Relaxed structures: amorphous SiO2/HfO2 with an oxide layer of 50% Te and 50% V

Each slab has the added oxide between SiO2 below and HfO2 above. Learned potentials melted, quenched and relaxed it. DFT then relaxed only its middle, for up to 12 steps.

A slab (Hf24O114Si24Te4V4), relaxed in r2SCAN:
170
Lattice="10.5 0 0 0 10.5 0 0 0 30" pbc="T T F"
O 5.556 5.339 5.256
O 2.915 6.08 5.283
O 3.831 10.454 5.295
O 4.749 7.971 5.377
O 6.627 9.704 5.399
O 1.243 9.675 5.53
O 7.293 3.114 5.808
Si 4.431 6.442 5.761
O 9.223 9.119 5.798
Si 5.069 9.499 5.835
O 1.045 4.351 5.917
O 0.517 7.113 5.915
Si 2.395 0.167 6.093
O 1.891 1.73 6.148
O 9.864 2.401 6.22
Si 1.555 5.878 6.172
Si 6.113 4.17 6.254
Si 0.204 8.68 6.307
Si 7.862 9.688 6.476
Si 0.844 2.901 6.653
O 4.822 3.277 6.727
Si 8.362 2.306 6.785
O 8.015 0.734 6.965
O 4.457 6.346 7.375
O 5.171 9.845 7.434
O 6.718 4.893 7.593
O 2.683 10.059 7.58
O 7.599 8.615 7.691
O 1.917 5.953 7.754
O 0.293 8.938 7.914
Si 4.509 2.993 8.306
O 8.348 3.036 8.256
O 0.941 3.118 8.266
Si 3.371 5.82 8.438
Si 4.021 10.445 8.416
O 3.85 1.557 8.505
Si 7.117 3.914 8.837
O 3.652 4.265 8.856
O 0.122 0.732 9.124
O 5.873 2.959 9.192
Si 7.654 8.774 9.306
Si 0.087 9.622 9.318
Si 0.544 2.215 9.622
O 3.666 6.721 9.732
O 7.125 7.369 9.864
O 9.155 9.082 9.87
O 3.955 9.829 9.87
O 6.801 10.043 9.885
O 7.671 4.803 10.073
O 1.233 9.055 10.283
O 1.879 2.127 10.559
O 9.855 2.716 10.636
Si 7.217 6.134 10.914
Si 4.368 6.69 11.188
O 5.675 5.755 11.343
Si 6.855 0.169 11.399
O 7.528 1.65 11.381
Si 4.223 9.59 11.436
O 4.911 8.146 11.613
O 5.298 0.217 11.919
Si 8.825 2.484 11.861
Si 1.268 9.24 11.89
O 3.11 6.228 12.077
O 8.18 6.646 12.123
O 0.463 0.086 12.216
Te 2.507 2.72 12.292
O 2.837 9.511 12.262
O 7.723 9.681 12.328
O 1.254 4.079 12.508
O 8.395 3.905 12.557
O 0.425 8.031 12.597
Hf 8.912 8.36 13.086
O 9.408 1.797 13.228
O 1.839 1.605 13.625
Te 2.066 5.929 13.6
V 0.086 0.756 13.934
Te 9.238 4.865 13.973
O 5.253 2.928 14.093
O 3.397 4.677 14.128
O 9.806 9.817 14.283
O 2.921 7.367 14.586
O 7.589 5.104 14.816
O 8.052 7.897 14.822
V 4.51 3.754 15.218
O 9.844 3.679 15.26
O 0.294 1.202 15.634
O 5.441 4.999 16.039
O 1.326 5.992 16.049
Si 2.201 7.405 16.075
O 1.298 8.732 16.217
O 2.908 3.407 16.253
Si 7.042 5.079 16.369
Te 7.042 8.292 16.388
O 5.154 2.444 16.574
O 7.862 1.259 16.699
Hf 9.521 2.305 16.822
O 7.324 6.525 17.073
O 7.629 3.868 17.232
O 3.267 7.296 17.248
O 2.853 0.848 17.318
O 8.337 9.045 17.412
V 3.659 2.294 17.531
Hf 1.649 4.586 17.521
Hf 1.258 10.043 17.678
Hf 6.758 2.078 18.115
O 0.129 3.528 18.1
O 10.417 0.968 18.181
O 2.869 3.392 18.707
O 5.079 8.658 18.825
O 4.833 2.062 18.935
O 10.41 9.059 18.921
O 1.587 5.885 18.952
O 6.665 0.319 19.073
O 8.51 2.103 19.172
O 4.534 5.749 19.202
Hf 3.519 7.527 19.228
O 2.361 9.38 19.219
Hf 8.641 10.223 19.158
Hf 10.42 2.265 20.058
O 6.884 5.253 20.191
O 1.811 1.651 20.275
O 7.77 8.99 20.372
Hf 5.872 9.414 20.445
Hf 3.653 2.205 20.573
V 5.414 5.592 20.662
Hf 0.634 5.944 20.7
Hf 0.884 9.073 20.657
O 9.925 0.38 20.884
O 2.104 7.429 20.869
O 10.258 4.082 20.95
O 4.527 0.475 21.089
O 4.467 4.02 21.124
O 4.896 7.445 21.058
O 10.034 7.499 21.057
O 0.668 2.247 22.732
O 5.918 2.247 22.73
O 0.669 5.747 22.734
O 5.919 5.748 22.732
O 0.672 9.242 22.737
O 5.92 9.245 22.733
O 8.641 2.246 22.924
O 3.392 2.255 22.926
O 8.642 5.75 22.928
O 3.39 5.757 22.928
O 8.643 9.246 22.927
O 3.392 9.252 22.927
Hf 4.507 0.503 23.213
Hf 9.757 0.497 23.215
Hf 4.506 4.005 23.214
Hf 9.757 3.998 23.215
Hf 4.509 7.504 23.216
Hf 9.761 7.498 23.219
Hf 7.169 2.246 24.314
Hf 1.921 2.253 24.316
Hf 7.172 5.747 24.317
Hf 1.921 5.753 24.32
Hf 7.172 9.246 24.317
Hf 1.924 9.251 24.321
O 0.626 0.503 24.689
O 3.067 0.504 24.738
O 5.874 0.501 24.689
O 8.316 0.497 24.739
O 0.625 4.003 24.69
O 3.067 4.005 24.74
O 5.875 4.001 24.688
O 8.316 3.995 24.738
O 0.63 7.498 24.695
O 3.073 7.505 24.747
O 5.88 7.499 24.69
O 8.321 7.499 24.745

A slab (Hf24O114Si24Te4V4), relaxed in r2SCAN:
170
Lattice="10.5 0 0 0 10.5 0 0 0 30" pbc="T T F"
O 7.792 6.409 5.36
O 9.318 0.576 5.473
O 6.5 4.325 5.513
O 5.131 6.697 5.468
O 0.735 9.336 5.497
O 4.4 3.028 5.55
O 9.634 3.344 5.644
O 1.735 3.892 5.735
O 7.236 1.981 5.798
O 2.828 7.731 5.757
Si 6.416 5.857 5.934
O 10.344 5.91 5.851
Si 8.843 1.992 6.134
Si 5.953 2.95 6.115
O 9.013 8.357 6.113
Si 9.833 9.723 6.21
Si 0.259 4.372 6.254
Si 9.035 6.769 6.315
Si 2.049 9.017 6.355
Si 3.193 3.701 6.463
O 2.794 10.474 6.462
Si 3.943 6.858 6.57
O 3.531 5.275 6.944
O 3.059 2.506 7.585
O 6.294 5.914 7.564
O 9.304 1.963 7.703
O 5.747 2.725 7.704
Si 2.815 0.906 7.815
O 4.352 7.884 7.807
O 1.593 8.544 7.837
O 9.842 10.011 7.81
O 0.318 4.396 7.882
O 8.743 6.346 7.888
Si 10.226 0.905 8.537
O 1.346 0.961 8.506
O 3.918 0.04 8.7
Si 7.461 5.685 8.666
O 7.516 4.09 8.983
Si 4.225 8.953 9.064
Si 6.197 3.093 9.198
Si 0.781 5.041 9.279
O 1.066 6.615 9.335
Si 1.49 8.157 9.392
O 2.186 4.367 9.648
O 4.739 3.537 9.811
O 5.61 8.942 9.875
O 7.032 6.406 10.02
O 2.982 8.415 9.984
O 10.273 1.21 10.209
O 6.765 1.927 10.159
O 0.407 9.045 10.213
O 10.067 4.778 10.341
Si 3.225 3.428 10.424
O 8.198 9.27 10.442
O 2.506 1.961 10.534
Si 6.687 9.153 11.066
Si 1.078 1.507 11.22
Si 9.591 8.799 11.158
O 9.609 7.194 11.257
Si 9.601 5.661 11.612
Si 6.791 6.26 11.625
Si 6.662 1.599 11.756
O 6.305 0.02 11.86
O 3.369 3.984 11.926
O 5.565 5.332 12.036
O 0.655 2.825 12.129
O 6.667 7.828 12.052
O 8.093 5.394 12.157
O 1.499 0.344 12.319
O 5.585 2.633 12.421
O 8.038 1.914 12.578
O 9.61 9.378 12.649
Si 4.787 4.058 12.698
O 0.114 5.358 12.85
V 0.529 3.815 13.558
Te 7.932 3.04 14.193
O 4.551 4.225 14.239
Te 1.277 0.359 14.301
O 9.822 2.768 14.343
O 1.96 3.801 14.316
Te 9.282 8.456 14.479
O 7.94 9.743 14.635
O 0.653 9.109 14.667
O 6.048 6.762 14.821
O 2.939 0.003 15.066
O 7.236 1.651 15.246
O 10.428 5.014 15.454
Hf 3.42 3.97 15.89
O 4.612 2.371 16.19
O 3.212 6.041 16.189
O 8.206 3.779 16.273
V 6.194 6.285 16.331
O 9.748 0.802 16.355
O 2.102 2.313 16.4
O 9.195 8.682 16.478
O 5.634 4.659 16.554
Hf 7.961 10.476 16.574
O 7.927 6.264 16.671
V 9.562 4.96 16.821
Hf 3.68 0.759 16.946
Hf 6.48 2.721 16.977
O 5.788 0.385 17.157
Hf 0.488 1.795 17.439
O 5.177 7.283 17.462
O 10.154 6.301 17.743
V 3.616 6.332 17.828
O 1.72 0.117 17.888
O 10.364 3.715 17.957
O 3.245 4.451 17.963
O 7.894 1.751 18.195
Hf 8.658 7.594 18.237
O 7.51 9.267 18.204
O 2.39 7.254 18.456
O 5.755 3.022 18.738
O 3.871 9.928 18.695
O 3.433 1.892 18.773
Hf 5.811 9.774 19.151
O 7.49 6.359 19.343
O 0.611 1.676 19.441
O 4.502 5.798 19.554
Te 2.404 0.408 19.713
Hf 4.037 3.737 19.7
O 9.747 8.29 19.745
O 0.717 5.532 20.017
Hf 0.952 7.424 20.041
Hf 7.213 2.409 20.07
Hf 0.353 3.63 20.068
O 6.228 0.728 20.308
Hf 6.137 6.341 20.63
O 5.769 8.331 20.551
O 2.095 8.943 20.646
O 8.961 3.423 20.658
O 2.298 3.511 20.698
O 5.864 3.986 20.805
O 0.442 2.169 22.339
O 3.939 2.17 22.339
O 7.44 2.171 22.341
O 0.442 7.421 22.331
O 3.942 7.422 22.331
O 7.443 7.422 22.333
O 0.442 4.696 22.529
O 3.939 4.696 22.526
O 7.44 4.698 22.529
O 0.441 9.948 22.529
O 3.947 9.949 22.528
O 7.445 9.95 22.525
Hf 2.19 3.579 22.821
Hf 5.689 3.582 22.819
Hf 9.19 3.581 22.82
Hf 2.194 8.833 22.812
Hf 5.695 8.833 22.812
Hf 9.192 8.832 22.815
Hf 0.442 0.916 23.923
Hf 3.944 0.916 23.922
Hf 7.444 0.917 23.922
Hf 0.443 6.169 23.916
Hf 3.941 6.169 23.915
Hf 7.442 6.169 23.916
O 2.189 2.209 24.297
O 5.687 2.214 24.295
O 9.194 2.212 24.295
O 2.192 5.019 24.346
O 5.689 5.024 24.341
O 9.191 5.021 24.344
O 2.19 7.462 24.284
O 5.692 7.464 24.286
O 9.194 7.462 24.288
O 2.195 10.267 24.342
O 5.697 10.27 24.344
O 9.19 10.268 24.347

A slab (Hf24O114Si24Te4V4), relaxed in r2SCAN:
170
Lattice="10.5 0 0 0 10.5 0 0 0 30" pbc="T T F"
O 3.676 7.601 5.212
O 3.082 10.198 5.345
O 5.307 5.463 5.427
O 2.122 2.226 5.508
O 2.661 4.949 5.502
O 0.123 4.007 5.703
O 5.762 9.239 5.718
Si 3.829 6.07 5.809
O 0.396 0.261 5.936
Si 4.127 9.036 5.891
O 7.866 4.524 5.96
O 7.292 7.121 5.952
O 8.358 9.813 6.015
Si 1.979 0.696 6.084
O 8.884 2.026 6.061
Si 1.704 3.715 6.065
Si 6.698 5.622 6.307
Si 9.169 3.607 6.385
Si 7.172 8.71 6.384
Si 9.377 0.523 6.513
O 3.804 6.419 7.391
O 4.008 9.13 7.507
O 2.336 0.606 7.679
O 1.901 3.538 7.667
O 6.119 5.39 7.859
O 9.402 3.874 7.971
O 7.287 8.563 8.018
O 9.405 0.626 8.14
O 8.967 6.445 8.254
Si 3.455 10.267 8.503
Si 4.685 5.792 8.582
Si 9.754 5.168 8.875
O 0.86 5.498 8.928
Si 8.414 7.812 8.929
O 4.608 0.813 9.025
Si 2.028 4.362 9.054
O 9.708 8.781 9.098
O 3.614 4.726 9.225
Si 9.619 10.355 9.514
O 2.834 9.446 9.741
O 5.077 6.751 9.827
O 0.46 0.311 10.295
O 1.575 3.619 10.431
O 9.283 4.785 10.373
O 7.879 7.606 10.444
O 8.356 0.117 10.479
Si 4.704 1.125 10.61
O 6.051 1.917 10.925
O 3.531 2.138 10.991
Si 3.184 9.303 11.316
O 9.265 2.204 11.45
Si 4.837 6.847 11.428
O 4.49 10.278 11.505
Si 8.979 3.735 11.555
Si 2.282 2.856 11.663
O 3.553 7.784 11.71
Si 0.748 0.365 11.892
O 7.363 3.931 11.918
O 4.627 5.368 12.025
Si 7.572 8.017 11.981
Si 8.443 0.469 12.097
O 6.088 7.436 12.245
O 1.893 9.747 12.161
Si 6.533 2.575 12.316
O 1.342 1.788 12.385
O 7.682 9.502 12.511
O 9.917 0.084 12.755
O 2.775 3.809 12.887
O 7.436 1.44 13.015
O 9.582 4.483 12.958
O 8.597 7.096 12.95
Si 4.259 4.356 13.204
O 5.331 3.128 13.266
Te 8.25 5.485 13.845
O 4.204 5.072 14.664
O 2.597 9.599 14.71
O 5.664 9.987 14.946
O 9.281 5.738 15.377
O 5.562 7.308 15.508
Te 2.086 2.883 16.03
O 1.671 4.822 16.073
O 2.142 7.485 16.071
Te 5.197 5.585 16.237
V 5.638 9.007 16.168
V 2.356 9.22 16.203
O 1.782 0.746 16.552
Te 10.382 0.564 16.837
O 0.527 9.219 16.937
O 3.993 9.221 17.048
O 0.466 2.759 17.134
O 3.606 3.099 17.082
O 7.888 4.107 17.142
O 7.068 9.257 17.075
V 8.787 5.538 17.175
V 1.755 6.138 17.18
O 3.786 5.987 17.306
O 0.123 6.431 17.411
O 7.666 6.664 17.453
O 9.92 0.147 18.647
O 1.928 4.961 18.767
O 2.172 7.528 18.779
O 5.739 2.316 18.895
O 5.657 4.795 18.946
O 5.521 7.533 18.883
O 9.127 2.509 19.04
O 9.271 5.08 18.971
Hf 7.185 8.672 19.091
O 5.568 10.035 19.081
O 2.218 10.06 19.051
O 2.146 2.447 19.162
Hf 3.996 3.405 19.157
O 9.138 8.055 19.184
Hf 0.517 8.782 19.222
Hf 0.404 3.482 19.336
Hf 7.363 3.539 19.259
Hf 3.898 8.801 19.297
Hf 5.58 6.145 20.44
Hf 2.184 0.937 20.524
Hf 5.712 0.933 20.476
Hf 9.175 0.999 20.498
Hf 2.151 6.14 20.465
Hf 9.134 6.38 20.542
O 3.991 2.02 20.684
O 0.481 7.305 20.696
O 3.844 7.297 20.73
O 7.29 7.274 20.662
O 7.569 10.024 20.704
O 0.387 2.053 20.825
O 7.413 2.074 20.77
O 3.825 4.732 20.819
O 0.443 4.766 20.941
O 7.438 4.777 20.893
O 0.364 9.991 20.91
O 3.892 10.009 20.975
O 2.162 0.638 22.585
O 5.662 0.641 22.58
O 9.153 0.64 22.582
O 2.164 5.89 22.59
O 5.666 5.893 22.591
O 9.155 5.891 22.593
O 2.167 3.361 22.779
O 5.663 3.364 22.784
O 9.162 3.365 22.781
O 2.165 8.611 22.781
O 5.668 8.611 22.784
O 9.164 8.611 22.781
Hf 0.415 4.478 23.07
Hf 3.915 4.478 23.072
Hf 7.413 4.481 23.075
Hf 0.414 9.726 23.067
Hf 3.917 9.725 23.065
Hf 7.415 9.727 23.065
Hf 2.164 1.889 24.168
Hf 5.663 1.887 24.168
Hf 9.161 1.89 24.167
Hf 2.166 7.141 24.173
Hf 5.667 7.14 24.178
Hf 9.164 7.141 24.177
O 0.407 0.594 24.538
O 3.917 0.591 24.538
O 7.409 0.594 24.539
O 0.416 5.844 24.545
O 3.915 5.843 24.547
O 0.415 3.034 24.591
O 3.912 3.033 24.598
O 7.413 3.036 24.598
O 7.412 5.844 24.555
O 0.415 8.287 24.596
O 3.916 8.286 24.596
O 7.417 8.289 24.6

A slab (Hf24O114Si24Te4V4), relaxed in r2SCAN:
170
Lattice="10.5 0 0 0 10.5 0 0 0 30" pbc="T T F"
O 2.317 4.683 5.302
O 4.77 3.497 5.495
O 10.159 4.002 5.464
O 4.715 6.122 5.572
O 7.372 3.883 5.854
Si 3.841 4.795 5.894
O 1.594 2.268 6.075
Si 1.159 3.825 6.09
O 6.919 7.622 6.106
O 6.469 1.469 6.327
O 2.811 0.039 6.448
Si 6.066 3.047 6.378
Si 8.874 3.632 6.416
O 8.157 9.908 6.448
Si 5.41 7.195 6.582
O 8.982 2.022 6.709
O 4.389 8.449 6.65
O 9.612 7.793 6.862
Si 7.846 0.887 7.005
Si 8.081 8.376 6.99
Si 2.26 1.358 7.224
Si 3.17 9.232 7.341
O 3.602 4.779 7.493
O 1.856 8.238 7.508
O 1.033 4.197 7.677
O 8.996 4.578 7.738
O 3.384 2.216 8.036
O 5.712 3.369 7.95
Si 0.318 7.854 7.983
O 5.585 6.609 8.097
O 1.217 0.791 8.327
Si 4.162 3.597 8.435
O 7.567 8.204 8.549
O 7.768 0.681 8.59
Si 10.361 4.846 8.591
O 3.718 9.927 8.717
O 0.245 6.421 8.757
O 10.392 9.069 8.959
Si 6.348 7.411 9.306
O 9.986 1.986 9.798
Si 0.866 1.213 9.862
O 4.066 4.092 9.943
Si 4.643 9.856 10.049
Si 7.468 0.653 10.136
O 10.246 4.289 10.087
O 5.255 8.357 10.075
O 5.878 0.366 10.217
O 6.941 6.53 10.501
Si 9.912 9.392 10.463
O 2.132 1.893 10.64
O 8.364 9.86 10.628
Si 9.184 3.097 10.798
O 7.839 1.978 10.912
O 0.565 10.452 10.864
O 8.069 4.298 11.017
O 3.69 10.307 11.303
Si 4.334 3.963 11.519
Si 7.109 5.363 11.612
Si 3.17 1.29 11.73
O 9.943 8.313 11.723
O 4.351 2.399 11.899
O 5.616 4.801 11.956
O 3.046 4.682 12.29
O 9.774 2.781 12.351
O 8.924 0.251 12.987
O 7.708 5.904 13.036
Te 2.587 6.353 13.035
V 9.03 9.042 13.071
O 2.535 1.162 13.208
O 7.419 8.42 13.381
Si 9.384 1.748 13.494
O 0.917 5.783 13.604
Si 7.263 6.967 14.155
O 1.989 8.723 14.307
O 0.181 1.367 14.376
O 9.8 8.59 14.435
Si 1.742 1.642 14.503
O 5.667 6.762 14.463
O 8.277 2.096 14.648
O 5.243 3.893 14.835
O 3.174 5.964 14.807
O 1.953 3.199 14.907
O 9.873 4.149 15.002
V 0.864 4.618 15.075
O 8.093 6.975 15.547
Te 4.881 5.437 15.632
O 2.179 0.625 15.721
V 2.076 9.343 15.778
Te 5.073 10.434 16.105
O 8.867 10.316 16.155
V 8.528 1.458 16.291
O 3.707 9.004 16.314
O 6.377 9.187 16.421
O 1.051 5.283 16.632
Hf 9.147 8.312 16.585
O 0.734 8.733 16.757
O 6.959 1.539 16.955
O 9.755 2.151 17.29
O 4.612 0.554 17.815
O 9.972 7.064 18.261
O 8.171 8.743 18.338
O 4.597 3.506 18.595
O 4.58 6.551 18.596
O 7.143 6.563 18.598
O 1.632 3.4 18.653
O 7.19 3.522 18.7
Hf 0.853 5.362 18.659
O 1.971 7.032 18.723
Te 6.231 8.552 18.701
O 10.017 10.335 18.693
O 2 10.418 18.656
Hf 0.673 1.542 18.821
Hf 5.945 1.857 18.871
Hf 0.75 8.702 19.023
Hf 5.802 5.092 19.188
O 6.716 10.458 19.182
O 9.698 5.023 19.791
Hf 8.591 6.881 19.976
O 9.683 1.794 20.138
Hf 3.192 3.411 20.126
O 4.448 8.767 20.134
Hf 8.551 10.266 20.097
Hf 8.468 3.415 20.233
Hf 3.406 6.923 20.159
Hf 3.336 10.429 20.188
O 4.422 1.625 20.265
O 1.939 5.184 20.501
O 9.761 8.551 20.456
O 1.893 1.661 20.589
O 7.163 1.804 20.633
O 7.163 8.444 20.561
O 4.455 5.085 20.668
O 7.259 5.173 20.7
O 1.972 8.714 20.655
O 3.087 3.406 22.274
O 8.338 3.403 22.277
O 3.083 6.913 22.272
O 8.335 6.902 22.276
O 3.089 10.405 22.27
O 8.34 10.398 22.278
O 0.562 3.406 22.466
O 5.814 3.405 22.471
O 0.558 6.907 22.465
O 5.809 6.905 22.468
O 0.563 10.405 22.465
O 5.814 10.404 22.47
Hf 1.679 1.655 22.755
Hf 6.929 1.654 22.763
Hf 1.676 5.158 22.756
Hf 6.926 5.156 22.762
Hf 1.679 8.656 22.754
Hf 6.928 8.654 22.761
Hf 4.342 3.404 23.858
Hf 9.594 3.403 23.858
Hf 4.339 6.906 23.856
Hf 9.592 6.904 23.858
Hf 4.342 10.403 23.855
Hf 9.597 10.402 23.857
O 3.051 1.657 24.227
O 8.303 1.656 24.233
O 3.047 5.16 24.227
O 8.301 5.156 24.232
O 3.05 8.661 24.227
O 8.301 8.653 24.234
O 0.243 1.653 24.278
O 5.491 1.654 24.284
O 0.241 5.155 24.281
O 5.488 5.155 24.284
O 0.243 8.655 24.281
O 5.49 8.652 24.283

A slab (Hf24O114Si24Te4V4), relaxed in r2SCAN:
170
Lattice="10.5 0 0 0 10.5 0 0 0 30" pbc="T T F"
O 1.498 8.148 5.142
O 9.318 9.075 5.244
O 4.139 8.991 5.272
O 6.758 9.815 5.511
O 3.448 6.298 5.562
Si 2.994 7.885 5.745
Si 0.307 8.926 5.933
O 0.81 10.486 6.036
Si 5.265 9.789 6.198
Si 8.231 9.89 6.17
O 5.073 0.924 6.372
O 8.931 0.849 6.561
O 4.364 3.748 6.603
O 0.397 2.699 6.814
Si 3.603 5.219 6.823
Si 0.012 1.104 6.925
Si 4.455 2.186 7.209
O 2.082 4.79 7.253
O 2.952 1.601 7.408
O 2.825 8.132 7.353
O 10.45 8.149 7.351
O 5.263 8.869 7.575
O 8.076 9.159 7.603
Si 1.056 3.74 7.923
O 4.382 6.175 7.93
O 8.307 6.559 8.022
Si 4.171 7.804 8.211
Si 9.045 8.014 8.181
O 0.596 0.721 8.423
O 5.297 2.321 8.608
Si 2.056 1.378 8.741
O 6.665 4.502 8.723
O 10.365 4.466 8.729
O 1.782 2.931 9.141
Si 7.499 5.814 9.214
Si 6.176 3.21 9.588
O 3.842 8.143 9.726
O 9.315 8.174 9.763
O 2.876 0.624 9.881
O 6.451 6.777 10.009
O 7.38 2.295 10.239
Si 10.03 4.636 10.302
O 8.622 5.454 10.349
O 5.29 3.776 10.818
O 9.645 3.271 11.047
O 0.75 5.264 11.144
Si 3.64 8.156 11.324
Si 9.247 8.252 11.379
Si 2.578 0.516 11.474
Si 8.28 2.594 11.573
Si 6.393 7.085 11.622
O 1.014 0.919 11.658
O 2.666 6.934 11.731
O 9.433 9.787 11.754
O 5.14 8.059 11.925
O 2.898 9.482 11.858
O 7.83 7.734 11.992
O 0.004 7.511 12.063
Si 1.197 6.436 12.175
O 3.584 1.473 12.283
Si 5.742 4.156 12.325
Si 10.204 0.461 12.511
O 7.239 3.448 12.523
O 6.081 5.727 12.462
O 8.958 1.536 12.602
O 4.571 3.67 13.327
Si 3.727 2.277 13.695
O 1.312 5.979 13.722
O 0.288 0.053 13.959
O 2.322 2.382 14.436
O 4.816 1.565 14.688
Te 8.585 3.85 14.862
O 7.141 0.355 14.975
O 5.056 7.907 15.085
O 6.98 2.992 15.226
Si 1.661 6.163 15.295
O 8.008 5.46 15.546
Te 0.89 1.007 15.582
V 6.218 1.4 15.736
O 3.225 6.08 15.682
O 1.052 4.79 15.982
O 0.965 7.414 15.998
O 2.447 10.468 15.982
O 9.47 3.075 16.365
V 4.566 7.206 16.395
O 10.352 10.096 16.524
O 5.057 0.014 16.736
O 5.396 5.37 16.776
Te 4.133 3.986 16.955
O 3.364 8.261 17.203
O 5.411 2.668 17.27
V 0.231 4.054 17.305
O 8.84 7.784 17.255
O 7.352 1.301 17.436
O 1.268 2.542 17.435
Te 8.065 9.917 17.362
V 3.576 10.21 17.386
Hf 7.67 6.101 17.487
O 6.114 7.532 17.458
Hf 0.214 8.348 17.548
O 9.579 5.239 17.742
O 3.206 1.082 18.293
O 7.247 4.461 18.789
O 1.475 9.477 18.807
O 9.28 9.95 18.836
O 3.816 4.003 18.861
O 6.881 9.619 18.883
O 1.004 4.307 18.987
Hf 6.632 2.516 19.054
O 4.248 6.644 19.143
O 0.803 7.017 19.182
O 4.233 9.303 19.186
Hf 2.04 2.529 19.414
O 7.736 6.91 19.468
Hf 2.645 7.878 19.538
Hf 5.884 7.883 19.52
O 0.337 1.648 19.877
O 5.265 1.54 20.038
O 7.984 1.641 20.175
Hf 4.224 5.211 20.643
Hf 0.829 5.424 20.617
Hf 7.922 10.271 20.571
Hf 0.81 10.411 20.561
Hf 4.22 0.121 20.735
Hf 7.54 5.306 20.681
O 2.539 1.149 20.864
O 5.992 3.943 21.03
O 9.474 4.722 21.036
O 2.58 6.46 21.006
O 2.416 3.941 21.072
O 5.837 6.497 21.052
O 2.509 9.128 21.16
O 6.046 9.321 21.15
O 9.615 9.389 21.217
O 0.764 5.179 22.794
O 4.264 5.175 22.798
O 7.745 5.178 22.799
O 0.762 10.43 22.8
O 4.247 10.422 22.794
O 7.767 10.424 22.799
O 4.256 2.646 22.981
O 0.758 2.656 22.997
O 7.752 2.652 22.987
O 0.762 7.902 22.987
O 4.261 7.898 22.989
O 7.764 7.902 22.997
Hf 2.51 3.769 23.278
Hf 6.002 3.771 23.282
Hf 9.505 3.767 23.28
Hf 2.511 9.02 23.28
Hf 6.01 9.013 23.278
Hf 9.514 9.021 23.286
Hf 0.758 1.183 24.383
Hf 4.254 1.182 24.375
Hf 7.755 1.185 24.378
Hf 0.762 6.435 24.377
Hf 4.26 6.431 24.382
Hf 7.759 6.431 24.384
O 2.512 5.142 24.749
O 9.507 5.142 24.746
O 6.005 10.391 24.742
O 2.512 2.333 24.806
O 6.002 2.332 24.806
O 9.501 2.332 24.805
O 6.005 5.139 24.76
O 2.51 7.584 24.807
O 6.009 7.581 24.809
O 9.514 7.581 24.809
O 2.506 10.391 24.755
O 9.512 10.393 24.757
